Relaxed structures from a DFT study of an adlayer of dmbd on Al-terminated RuAl(100)

They can include metastable forms and reference structures, such as a clean host or a free molecule. Learned potentials proposed many of the starting structures, and made any amorphous part.

A slab (Al72C48H80Ru54), relaxed in rev-vdW-DF2 with the first 72 atoms held:
254
Lattice="12.6974 0 0 0 12.6974 0 0 0 27.5" pbc="T T F"
Al 0 0 6
Al 4.233 0 6
Al 8.465 0 6
Al 2.116 2.116 6
Al 6.349 2.116 6
Al 10.581 2.116 6
Al 0 4.233 6
Al 4.233 4.233 6
Al 8.465 4.233 6
Al 2.116 6.349 6
Al 6.349 6.349 6
Al 10.581 6.349 6
Al 0 8.465 6
Al 4.233 8.465 6
Al 8.465 8.465 6
Al 2.116 10.581 6
Al 6.349 10.581 6
Al 10.581 10.581 6
Ru 2.116 0 7.496
Ru 6.349 0 7.496
Ru 10.581 0 7.496
Ru 0 2.116 7.496
Ru 4.233 2.116 7.496
Ru 8.465 2.116 7.496
Ru 2.116 4.233 7.496
Ru 6.349 4.233 7.496
Ru 10.581 4.233 7.496
Ru 0 6.349 7.496
Ru 4.233 6.349 7.496
Ru 8.465 6.349 7.496
Ru 2.116 8.465 7.496
Ru 6.349 8.465 7.496
Ru 10.581 8.465 7.496
Ru 0 10.581 7.496
Ru 4.233 10.581 7.496
Ru 8.465 10.581 7.496
Al 0 0 8.993
Al 4.233 0 8.993
Al 8.465 0 8.993
Al 2.116 2.116 8.993
Al 6.349 2.116 8.993
Al 10.581 2.116 8.993
Al 0 4.233 8.993
Al 4.233 4.233 8.993
Al 8.465 4.233 8.993
Al 2.116 6.349 8.993
Al 6.349 6.349 8.993
Al 10.581 6.349 8.993
Al 0 8.465 8.993
Al 4.233 8.465 8.993
Al 8.465 8.465 8.993
Al 2.116 10.581 8.993
Al 6.349 10.581 8.993
Al 10.581 10.581 8.993
Ru 2.116 0 10.489
Ru 6.349 0 10.489
Ru 10.581 0 10.489
Ru 0 2.116 10.489
Ru 4.233 2.116 10.489
Ru 8.465 2.116 10.489
Ru 2.116 4.233 10.489
Ru 6.349 4.233 10.489
Ru 10.581 4.233 10.489
Ru 0 6.349 10.489
Ru 4.233 6.349 10.489
Ru 8.465 6.349 10.489
Ru 2.116 8.465 10.489
Ru 6.349 8.465 10.489
Ru 10.581 8.465 10.489
Ru 0 10.581 10.489
Ru 4.233 10.581 10.489
Ru 8.465 10.581 10.489
Al 2.127 2.109 11.944
Al 4.251 4.187 11.91
Al 2.094 6.381 11.921
Al 4.206 8.446 11.918
Al 0.003 12.67 11.945
Al 4.278 0.021 12.001
Al 6.358 2.094 11.999
Al 10.562 2.164 11.99
Al 8.51 4.239 12.003
Al 12.679 4.206 11.987
Al 10.547 6.324 12.019
Al 6.369 6.37 11.962
Al 8.469 8.457 11.987
Al 12.682 8.459 11.97
Al 2.103 10.579 11.957
Al 10.562 10.611 11.98
Al 6.366 10.662 11.99
Al 8.454 12.666 12.007
Ru 12.677 2.035 13.447
Ru 2.18 4.268 13.401
Ru 6.306 4.303 13.422
Ru 4.155 6.253 13.424
Ru 6.329 8.505 13.393
Ru 4.197 10.578 13.43
Ru 10.631 0.038 13.53
Ru 8.48 2.044 13.517
Ru 4.264 2.14 13.527
Ru 0.04 6.32 13.452
Ru 2.072 8.451 13.498
Ru 10.548 8.501 13.462
Ru 0.008 10.582 13.467
Ru 2.101 12.694 13.48
Ru 8.471 10.586 13.588
Ru 6.386 0.067 13.77
Ru 10.72 4.304 13.785
Ru 8.424 6.374 13.765
Al 4.178 8.409 14.617
Al 2.126 2.128 14.71
Al 8.451 4.096 14.719
Al 0.292 4.03 14.923
Al 6.088 6.524 14.887
Al 10.674 6.578 14.897
Al 0.003 8.435 14.87
Al 6.282 10.523 14.85
Al 10.665 10.604 14.874
Al 4.146 12.649 14.874
Al 10.624 2.062 15.022
Al 6.36 2.297 14.968
Al 2.09 6.269 15.018
Al 2.084 10.595 14.953
Al 4.224 4.181 15.061
Al 8.23 8.616 15.101
Al 0.097 12.647 15.061
Al 8.641 12.632 15.121
H 8.393 6.688 15.556
C 6.143 0.361 16.079
C 11.304 4.913 16.084
C 8.186 5.627 16.051
H 10.675 8.881 16.233
H 12.32 5.34 16.255
H 0.27 9.886 16.313
H 4.748 10.034 16.257
H 6.355 4.203 16.375
H 8.992 1.964 16.467
H 7.176 5.645 16.47
H 4.793 8.038 16.509
H 6.961 12.462 16.5
H 6.394 1.326 16.582
H 11.298 3.965 16.625
H 1.635 2.361 16.702
C 0.818 3.155 16.72
C 5.334 7.065 16.732
H 3.279 11.443 16.738
C 6.694 3.27 16.831
H 4.498 6.369 16.824
C 10.545 9.825 16.817
C 4.805 12.612 16.786
H 12.649 2.476 16.854
C 10.477 5.918 16.936
H 1.435 8.66 16.948
C 0.381 8.916 16.873
H 9.499 10.09 16.881
C 5.588 10.289 16.92
H 9.992 12.01 16.95
C 9.931 2.308 16.956
H 7.782 3.287 16.96
H 0.776 6.831 16.991
C 2.438 10.753 16.953
H 11.853 11.619 16.969
H 3.994 1.878 17.069
H 9.822 3.396 17.065
H 3.1 3.512 17.13
C 3.997 4.153 17.095
C 9.109 5.611 17.123
C 1.673 6.195 17.055
C 12.558 12.469 17.086
C 8.059 8.415 17.205
H 2.963 9.817 17.229
C 8.985 12.369 17.235
H 3.527 5.112 17.334
H 11.896 0.601 17.389
H 8.049 9.499 17.444
H 2.419 6.911 17.462
H 9.074 8.111 17.508
H 6.022 9.465 17.476
C 5.385 11.496 17.544
H 8.412 11.471 17.519
C 4.066 0.937 17.617
H 3.038 0.585 17.813
C 1.002 3.899 18.011
H 12.162 6.691 18.032
C 6.048 3.217 18.142
C 1.396 5.186 18.149
C 5.931 7.274 18.074
C 12.432 9.113 18.122
C 11.162 9.678 18.09
C 11.173 6.289 18.224
C 1.823 11.294 18.184
C 0.725 12.101 18.244
C 9.876 1.709 18.296
C 4.813 3.743 18.278
C 7.136 7.854 18.259
C 9.251 0.504 18.441
H 7.492 5.221 18.509
C 8.58 5.322 18.494
H 4.536 1.151 18.588
H 10.609 7.063 18.763
H 0.115 2.198 18.948
H 9.036 4.392 18.856
H 11.293 5.417 18.892
H 4.148 6.42 18.939
C 5.926 11.74 18.913
H 6.523 12.661 18.942
H 7.644 2.077 18.989
C 0.782 3.017 19.214
H 10.854 3.396 19.24
H 8.874 6.092 19.216
H 9.413 10.227 19.199
H 6.537 10.893 19.248
C 6.759 2.627 19.322
C 5.05 6.947 19.259
H 1.402 8.493 19.347
H 3.359 10.244 19.31
C 0.351 8.783 19.442
C 10.47 10.018 19.364
C 10.287 2.498 19.512
H 1.735 2.557 19.533
C 2.591 11.016 19.463
H 12.011 0.376 19.563
C 4.193 3.731 19.647
C 1.482 5.75 19.557
H 2.209 6.568 19.624
H 5.109 11.875 19.637
C 0.272 12.546 19.618
H 3.308 4.36 19.693
C 7.595 8.12 19.678
H 8.688 8.159 19.746
C 8.952 0.031 19.846
H 4.734 7.867 19.787
H 10.924 10.894 19.85
H 3.102 11.936 19.802
H 6.11 1.948 19.9
H 3.886 2.707 19.94
H 0.51 6.161 19.865
H 8.416 11.777 19.874
H 7.086 3.406 20.034
H 5.55 6.31 20.006
H 12.506 7.97 19.95
H 7.225 9.098 20.041
H 1.003 0.497 20.127
H 9.41 2.813 20.107
H 0.353 3.528 20.087
H 10.55 9.192 20.091
H 0.288 9.644 20.123
H 10.911 1.913 20.204
H 1.745 5.008 20.318
H 1.963 10.706 20.308
H 0.133 11.679 20.287
H 8.35 0.766 20.406
H 4.895 4.073 20.425
H 7.234 7.369 20.394
H 9.877 12.599 20.434

A slab (Al72C48H80Ru54), relaxed in rev-vdW-DF2 with the first 72 atoms held:
254
Lattice="12.6974 0 0 0 12.6974 0 0 0 27.5" pbc="T T F"
Al 0 0 6
Al 4.233 0 6
Al 8.465 0 6
Al 2.116 2.116 6
Al 6.349 2.116 6
Al 10.581 2.116 6
Al 0 4.233 6
Al 4.233 4.233 6
Al 8.465 4.233 6
Al 2.116 6.349 6
Al 6.349 6.349 6
Al 10.581 6.349 6
Al 0 8.465 6
Al 4.233 8.465 6
Al 8.465 8.465 6
Al 2.116 10.581 6
Al 6.349 10.581 6
Al 10.581 10.581 6
Ru 2.116 0 7.496
Ru 6.349 0 7.496
Ru 10.581 0 7.496
Ru 0 2.116 7.496
Ru 4.233 2.116 7.496
Ru 8.465 2.116 7.496
Ru 2.116 4.233 7.496
Ru 6.349 4.233 7.496
Ru 10.581 4.233 7.496
Ru 0 6.349 7.496
Ru 4.233 6.349 7.496
Ru 8.465 6.349 7.496
Ru 2.116 8.465 7.496
Ru 6.349 8.465 7.496
Ru 10.581 8.465 7.496
Ru 0 10.581 7.496
Ru 4.233 10.581 7.496
Ru 8.465 10.581 7.496
Al 0 0 8.993
Al 4.233 0 8.993
Al 8.465 0 8.993
Al 2.116 2.116 8.993
Al 6.349 2.116 8.993
Al 10.581 2.116 8.993
Al 0 4.233 8.993
Al 4.233 4.233 8.993
Al 8.465 4.233 8.993
Al 2.116 6.349 8.993
Al 6.349 6.349 8.993
Al 10.581 6.349 8.993
Al 0 8.465 8.993
Al 4.233 8.465 8.993
Al 8.465 8.465 8.993
Al 2.116 10.581 8.993
Al 6.349 10.581 8.993
Al 10.581 10.581 8.993
Ru 2.116 0 10.489
Ru 6.349 0 10.489
Ru 10.581 0 10.489
Ru 0 2.116 10.489
Ru 4.233 2.116 10.489
Ru 8.465 2.116 10.489
Ru 2.116 4.233 10.489
Ru 6.349 4.233 10.489
Ru 10.581 4.233 10.489
Ru 0 6.349 10.489
Ru 4.233 6.349 10.489
Ru 8.465 6.349 10.489
Ru 2.116 8.465 10.489
Ru 6.349 8.465 10.489
Ru 10.581 8.465 10.489
Ru 0 10.581 10.489
Ru 4.233 10.581 10.489
Ru 8.465 10.581 10.489
Al 4.254 0.007 11.944
Al 2.102 2.128 11.946
Al 6.374 2.122 11.94
Al 6.331 10.564 11.939
Al 8.498 0.022 11.969
Al 10.598 2.105 11.965
Al 0.001 4.225 11.983
Al 4.246 4.232 11.96
Al 8.487 4.244 11.979
Al 10.57 6.295 11.991
Al 2.088 6.377 11.976
Al 6.334 6.37 11.984
Al 4.221 8.456 11.963
Al 8.448 8.46 11.962
Al 12.696 8.489 11.999
Al 2.071 10.554 11.998
Al 10.598 10.591 12.014
Al 0.006 12.676 12.011
Ru 10.532 8.414 13.416
Ru 6.38 12.649 13.445
Ru 10.597 0.007 13.528
Ru 4.25 2.117 13.453
Ru 12.687 2.127 13.524
Ru 8.53 2.152 13.496
Ru 10.604 4.166 13.548
Ru 2.146 4.302 13.48
Ru 6.374 4.281 13.476
Ru 4.186 6.307 13.508
Ru 8.449 6.33 13.534
Ru 12.65 6.295 13.538
Ru 2.064 8.464 13.54
Ru 6.382 8.487 13.495
Ru 4.241 10.619 13.464
Ru 8.388 10.618 13.474
Ru 2.186 12.667 13.452
Ru 12.657 10.622 13.712
Al 6.38 2.103 14.651
Al 2.154 2.15 14.668
Al 4.24 8.467 14.679
Al 8.424 0.103 14.945
Al 12.54 8.377 14.878
Al 8.461 8.466 14.931
Al 10.37 10.59 14.942
Al 4.345 0.016 14.976
Al 0.164 0.091 15.014
Al 4.275 4.202 14.981
Al 8.439 4.255 15.007
Al 10.529 6.22 15.046
Al 2.02 6.408 15.041
Al 6.245 6.414 14.991
Al 2.223 10.555 15.011
Al 10.616 2.054 15.055
Al 0.095 4.218 15.057
Al 6.274 10.598 15.055
C 12.443 10.514 16.001
H 2.196 0.321 16.386
H 0.723 10.56 16.492
H 11.939 11.39 16.481
H 6.002 3.984 16.633
C 11.738 9.259 16.559
H 1.89 3.835 16.662
C 1.185 0.338 16.832
H 11.021 0.398 16.834
H 5.665 1.031 16.785
H 10.928 4.612 16.839
C 9.213 8.601 16.8
C 10.271 9.682 16.838
H 9.245 12.022 16.825
C 4.721 0.442 16.934
H 9.368 3.322 16.923
C 4.943 3.995 16.93
C 8.387 0.006 17.014
C 8.443 3.919 17.033
C 0.841 4.007 17.002
H 3.197 5.907 16.987
C 2.28 6.546 17.046
C 6.263 6.61 17.03
H 9.624 7.618 17.049
C 2.675 10.488 16.993
H 3.721 10.828 16.982
H 0.995 1.395 17.074
C 10.853 1.47 17.059
C 10.7 5.669 17.082
H 7.203 6.02 17.136
H 5.377 9.445 17.058
C 6.059 10.329 17.062
H 3.967 1.216 17.165
H 4.657 2.974 17.21
H 7.64 3.192 17.228
H 2.685 7.556 17.22
H 6.561 7.653 17.208
H 2.768 9.4 17.186
H 7.494 12.101 17.21
H 0.452 3.025 17.296
H 7.029 9.873 17.327
H 11.813 1.902 17.353
H 11.652 6.133 17.376
H 0.838 8.533 17.528
H 8.418 8.786 17.54
C 12.485 8.73 17.771
C 4.727 4.922 18.045
C 5.292 6.179 18.05
C 8.685 0.912 18.099
C 9.883 1.6 18.144
C 8.62 4.86 18.142
H 12.052 7.792 18.123
C 1.258 12.25 18.095
C 0.853 4.88 18.196
C 9.704 5.713 18.161
C 1.493 6.085 18.206
C 10.195 10.407 18.192
C 1.997 11.113 18.186
C 5.641 11.174 18.244
C 4.943 12.337 18.18
H 10.885 11.263 18.29
H 9.181 10.774 18.391
H 12.476 9.452 18.604
H 4.587 8.108 18.669
H 3.095 3.752 18.831
H 6.816 0.451 19.022
H 10.511 3.453 19.042
H 10.433 9.699 19.008
H 12.183 0.284 19.066
C 5.013 7.195 19.121
C 7.714 1.025 19.239
H 6.862 4.125 19.171
C 3.959 4.332 19.191
C 0.554 0.142 19.288
H 3.354 0.576 19.265
C 10.249 2.425 19.335
C 7.726 4.775 19.349
H 10.783 7.224 19.301
C 4.42 0.34 19.413
H 0.04 3.29 19.404
C 9.888 6.599 19.368
H 2.021 7.842 19.359
H 3.057 9.723 19.448
H 0.959 1.142 19.535
H 7.425 2.064 19.454
C 0.285 4.352 19.486
C 1.527 6.876 19.491
H 9.026 7.271 19.52
H 6.902 9.923 19.48
C 2.242 10.454 19.527
H 4.934 1.306 19.567
H 5.95 7.517 19.609
C 6.024 10.579 19.588
H 4.611 3.614 19.724
H 7.35 5.758 19.667
H 11.136 2.001 19.834
H 12.071 4.886 19.806
H 3.601 5.053 19.931
H 4.319 6.855 19.896
H 0.52 7.06 19.901
H 1.358 9.92 19.915
H 5.218 9.959 20.016
H 9.448 2.483 20.079
H 8.152 0.617 20.169
H 8.283 4.365 20.211
H 0.624 12.214 20.187
H 1.014 4.458 20.308
H 9.974 5.991 20.288
H 2.071 6.331 20.283
H 2.535 11.183 20.298
H 6.275 11.343 20.338
H 4.515 12.453 20.337
H 3.041 1.853 21.425
H 5.252 5.453 21.71
C 2.637 2.623 22.083
H 1.554 2.647 22.216
H 6.663 2.297 22.343
H 6.714 4.644 22.33
C 5.579 2.318 22.477
C 4.909 3.48 22.546
C 5.641 4.798 22.506
H 5.069 1.358 22.568
C 3.431 3.52 22.692
H 3.05 5.618 23.073
C 2.848 4.632 23.525
H 5.526 5.348 23.453
H 1.76 4.521 23.621
H 3.288 4.653 24.535

A slab (Al72C48H80Ru54), relaxed in rev-vdW-DF2 with the first 72 atoms held:
254
Lattice="12.6974 0 0 0 12.6974 0 0 0 27.5" pbc="T T F"
Al 0 0 6
Al 4.233 0 6
Al 8.465 0 6
Al 2.116 2.116 6
Al 6.349 2.116 6
Al 10.581 2.116 6
Al 0 4.233 6
Al 4.233 4.233 6
Al 8.465 4.233 6
Al 2.116 6.349 6
Al 6.349 6.349 6
Al 10.581 6.349 6
Al 0 8.465 6
Al 4.233 8.465 6
Al 8.465 8.465 6
Al 2.116 10.581 6
Al 6.349 10.581 6
Al 10.581 10.581 6
Ru 2.116 0 7.496
Ru 6.349 0 7.496
Ru 10.581 0 7.496
Ru 0 2.116 7.496
Ru 4.233 2.116 7.496
Ru 8.465 2.116 7.496
Ru 2.116 4.233 7.496
Ru 6.349 4.233 7.496
Ru 10.581 4.233 7.496
Ru 0 6.349 7.496
Ru 4.233 6.349 7.496
Ru 8.465 6.349 7.496
Ru 2.116 8.465 7.496
Ru 6.349 8.465 7.496
Ru 10.581 8.465 7.496
Ru 0 10.581 7.496
Ru 4.233 10.581 7.496
Ru 8.465 10.581 7.496
Al 0 0 8.993
Al 4.233 0 8.993
Al 8.465 0 8.993
Al 2.116 2.116 8.993
Al 6.349 2.116 8.993
Al 10.581 2.116 8.993
Al 0 4.233 8.993
Al 4.233 4.233 8.993
Al 8.465 4.233 8.993
Al 2.116 6.349 8.993
Al 6.349 6.349 8.993
Al 10.581 6.349 8.993
Al 0 8.465 8.993
Al 4.233 8.465 8.993
Al 8.465 8.465 8.993
Al 2.116 10.581 8.993
Al 6.349 10.581 8.993
Al 10.581 10.581 8.993
Ru 2.116 0 10.489
Ru 6.349 0 10.489
Ru 10.581 0 10.489
Ru 0 2.116 10.489
Ru 4.233 2.116 10.489
Ru 8.465 2.116 10.489
Ru 2.116 4.233 10.489
Ru 6.349 4.233 10.489
Ru 10.581 4.233 10.489
Ru 0 6.349 10.489
Ru 4.233 6.349 10.489
Ru 8.465 6.349 10.489
Ru 2.116 8.465 10.489
Ru 6.349 8.465 10.489
Ru 10.581 8.465 10.489
Ru 0 10.581 10.489
Ru 4.233 10.581 10.489
Ru 8.465 10.581 10.489
Al 4.198 0.013 11.935
Al 6.37 2.108 11.942
Al 6.321 6.301 11.923
Al 8.536 8.487 11.929
Al 6.336 10.621 11.912
Al 8.432 0.018 11.959
Al 2.121 2.138 12.014
Al 10.591 2.134 11.984
Al 0.014 4.236 11.986
Al 4.21 4.216 11.996
Al 8.471 4.208 11.98
Al 10.644 6.345 11.961
Al 2.153 6.402 12.042
Al 4.196 8.418 11.968
Al 0.052 8.467 12.021
Al 2.038 10.579 12.007
Al 10.605 10.572 11.98
Al 12.667 12.687 12.023
Ru 6.432 8.474 13.338
Ru 8.531 6.372 13.369
Ru 4.166 10.633 13.392
Ru 8.48 10.588 13.428
Ru 2.056 0.021 13.519
Ru 10.493 0.032 13.47
Ru 6.295 0.054 13.461
Ru 4.275 2.021 13.514
Ru 8.485 2.11 13.525
Ru 6.332 4.123 13.476
Ru 10.599 4.256 13.506
Ru 0.035 6.341 13.524
Ru 10.633 8.409 13.53
Ru 12.683 2.162 13.55
Ru 2.111 4.262 13.555
Ru 4.284 6.271 13.609
Ru 12.618 10.544 13.614
Ru 2.169 8.591 13.737
Al 6.481 6.337 14.606
Al 6.326 10.609 14.623
Al 4.471 8.509 14.673
Al 8.439 4.253 14.933
Al 8.461 8.501 14.92
Al 12.466 0.087 15.029
Al 2.11 2.13 15.007
Al 10.591 2.22 15.03
Al 4.182 3.936 15.034
Al 10.482 6.248 15.048
Al 10.473 10.593 14.95
Al 4.167 12.615 15.004
Al 8.371 12.68 14.959
Al 6.457 2.02 15.128
Al 0.044 4.373 15.092
Al 2.218 6.386 15.106
Al 0.041 8.212 15.14
Al 1.806 10.887 15.189
C 4.716 6.219 15.867
C 2.887 9.19 16.005
H 7.779 6.134 16.211
H 10.553 8.803 16.159
H 3.259 10.21 16.249
H 4.971 5.244 16.285
H 5.633 6.77 16.27
H 10.413 0.053 16.505
H 1.938 8.981 16.512
C 3.939 8.343 16.59
H 7.046 11.614 16.637
H 6.677 4.8 16.688
C 7.729 5.107 16.665
C 3.58 6.872 16.687
H 7.19 9.507 16.718
H 2.09 0.623 16.828
C 10.64 9.735 16.782
C 11.426 0.025 16.947
C 1.836 1.687 16.934
C 7.944 8.698 16.866
H 11.716 9.88 16.936
C 8.039 12.094 16.869
H 9.13 2.098 16.952
C 10.149 2.555 16.961
H 3.15 4.56 16.969
H 8.714 11.241 17.015
C 4.352 12.485 17.006
H 0.735 1.683 17.064
H 9.962 3.638 17.067
H 1.287 3.845 17.102
C 3.934 3.793 17.134
C 0.357 4.443 17.081
C 10.324 6.272 17.069
H 7.305 7.825 17.099
H 5.448 12.448 17.114
H 4.139 0.865 17.188
C 6.553 2.089 17.169
H 10.27 7.367 17.207
C 0.263 7.807 17.216
C 1.463 11.243 17.225
H 11.629 11.682 17.195
H 11.358 6.028 17.341
H 0.894 12.174 17.31
H 5.477 2.133 17.413
H 6.88 3.123 17.351
H 12.321 3.682 17.425
H 11.891 7.967 17.402
H 5.218 9.895 17.396
H 4.807 4.331 17.523
H 0.715 10.473 17.479
H 0.691 8.74 17.613
C 4.78 8.93 17.694
C 8.238 5.288 18.039
H 5.603 8.256 17.957
C 7.902 0.142 18.137
C 8.694 9.027 18.109
C 9.97 9.502 18.072
C 11.411 0.823 18.186
C 10.808 2.048 18.188
C 2.445 2.119 18.218
C 0.53 5.412 18.225
C 9.475 5.8 18.203
C 3.6 6.519 18.184
C 3.771 11.749 18.168
C 7.193 1.288 18.264
C 3.47 2.995 18.291
C 0.606 6.767 18.259
C 2.524 11.223 18.281
H 3.022 5.636 18.452
H 4.635 6.368 18.545
H 4.205 9.114 18.615
H 3.182 7.353 18.757
H 6.422 4.531 18.884
H 11.713 10.22 19.127
H 9.138 11.397 19.129
H 5.723 11.868 19.084
H 10.953 3.9 19.238
C 7.316 5.07 19.204
C 10.815 9.626 19.319
H 0.019 12.213 19.313
H 1.949 0.435 19.437
C 10.608 2.876 19.417
H 0.598 3.625 19.442
C 7.918 8.863 19.386
H 7.072 9.573 19.395
C 4.676 11.727 19.381
C 8.469 12.217 19.386
C 11.817 0.123 19.454
C 1.863 1.527 19.46
H 0.792 1.75 19.492
H 7.475 7.859 19.455
H 9.531 2.963 19.633
H 4.831 4.093 19.592
C 0.704 4.702 19.557
H 6.976 6.025 19.643
C 9.989 6.114 19.586
H 11.084 6.147 19.588
C 0.832 7.381 19.633
H 0.972 8.459 19.57
H 11.154 8.63 19.636
C 2.128 10.644 19.628
C 6.978 1.796 19.671
H 6.413 2.722 19.688
C 4.023 3.361 19.656
H 1.059 10.406 19.665
H 11.014 12.138 19.755
H 9.633 7.099 19.921
H 2.682 9.72 19.871
H 9.019 0.247 20.001
H 7.781 4.502 20.023
H 1.695 4.899 19.997
H 4.601 10.803 19.971
H 7.674 11.804 20.035
H 4.421 12.561 20.063
H 7.925 1.968 20.205
H 4.392 2.487 20.209
H 1.701 6.955 20.158
H 10.292 10.072 20.176
H 11.993 0.794 20.301
H 6.426 1.056 20.279
H 11.112 2.496 20.315
H 3.244 3.822 20.284
H 12.673 5.034 20.317
H 9.659 5.386 20.341
H 12.668 7.208 20.303
H 8.507 9.039 20.296
H 2.312 1.892 20.39
H 2.332 11.342 20.457

A slab (Al72Ru54), relaxed in rev-vdW-DF2 with the first 72 atoms held:
126
Lattice="12.6974 0 0 0 12.6974 0 0 0 27.5" pbc="T T F"
Al 0 0 6
Al 4.233 0 6
Al 8.465 0 6
Al 2.116 2.116 6
Al 6.349 2.116 6
Al 10.581 2.116 6
Al 0 4.233 6
Al 4.233 4.233 6
Al 8.465 4.233 6
Al 2.116 6.349 6
Al 6.349 6.349 6
Al 10.581 6.349 6
Al 0 8.465 6
Al 4.233 8.465 6
Al 8.465 8.465 6
Al 2.116 10.581 6
Al 6.349 10.581 6
Al 10.581 10.581 6
Ru 2.116 0 7.496
Ru 6.349 0 7.496
Ru 10.581 0 7.496
Ru 0 2.116 7.496
Ru 4.233 2.116 7.496
Ru 8.465 2.116 7.496
Ru 2.116 4.233 7.496
Ru 6.349 4.233 7.496
Ru 10.581 4.233 7.496
Ru 0 6.349 7.496
Ru 4.233 6.349 7.496
Ru 8.465 6.349 7.496
Ru 2.116 8.465 7.496
Ru 6.349 8.465 7.496
Ru 10.581 8.465 7.496
Ru 0 10.581 7.496
Ru 4.233 10.581 7.496
Ru 8.465 10.581 7.496
Al 0 0 8.993
Al 4.233 0 8.993
Al 8.465 0 8.993
Al 2.116 2.116 8.993
Al 6.349 2.116 8.993
Al 10.581 2.116 8.993
Al 0 4.233 8.993
Al 4.233 4.233 8.993
Al 8.465 4.233 8.993
Al 2.116 6.349 8.993
Al 6.349 6.349 8.993
Al 10.581 6.349 8.993
Al 0 8.465 8.993
Al 4.233 8.465 8.993
Al 8.465 8.465 8.993
Al 2.116 10.581 8.993
Al 6.349 10.581 8.993
Al 10.581 10.581 8.993
Ru 2.116 0 10.489
Ru 6.349 0 10.489
Ru 10.581 0 10.489
Ru 0 2.116 10.489
Ru 4.233 2.116 10.489
Ru 8.465 2.116 10.489
Ru 2.116 4.233 10.489
Ru 6.349 4.233 10.489
Ru 10.581 4.233 10.489
Ru 0 6.349 10.489
Ru 4.233 6.349 10.489
Ru 8.465 6.349 10.489
Ru 2.116 8.465 10.489
Ru 6.349 8.465 10.489
Ru 10.581 8.465 10.489
Ru 0 10.581 10.489
Ru 4.233 10.581 10.489
Ru 8.465 10.581 10.489
Al 0 0 11.954
Al 4.233 0 11.954
Al 8.465 0 11.954
Al 2.116 2.116 11.954
Al 6.349 2.116 11.954
Al 10.581 2.116 11.954
Al 0 4.233 11.954
Al 4.233 4.232 11.954
Al 8.465 4.232 11.954
Al 2.116 6.349 11.954
Al 6.349 6.349 11.955
Al 10.582 6.349 11.954
Al 0 8.465 11.954
Al 4.232 8.465 11.955
Al 8.465 8.465 11.954
Al 2.116 10.581 11.954
Al 6.349 10.581 11.955
Al 10.581 10.581 11.954
Ru 2.116 0 13.532
Ru 6.349 0 13.532
Ru 10.581 0 13.532
Ru 0 2.116 13.531
Ru 4.232 2.116 13.532
Ru 8.465 2.116 13.532
Ru 2.116 4.232 13.532
Ru 6.349 4.231 13.531
Ru 10.581 4.232 13.532
Ru 0 6.348 13.532
Ru 4.233 6.348 13.531
Ru 8.466 6.349 13.531
Ru 2.116 8.465 13.532
Ru 6.349 8.464 13.531
Ru 10.582 8.465 13.532
Ru 0 10.581 13.532
Ru 4.232 10.581 13.532
Ru 8.465 10.581 13.532
Al 0 0 14.777
Al 4.233 0 14.777
Al 8.465 0 14.777
Al 2.116 2.116 14.777
Al 6.349 2.116 14.777
Al 10.581 2.116 14.777
Al 0 4.232 14.777
Al 4.233 4.232 14.777
Al 8.465 4.232 14.777
Al 2.117 6.349 14.777
Al 6.35 6.347 14.774
Al 10.581 6.349 14.777
Al 0 8.465 14.777
Al 4.233 8.464 14.777
Al 8.465 8.464 14.777
Al 2.116 10.581 14.777
Al 6.348 10.58 14.776
Al 10.581 10.581 14.777
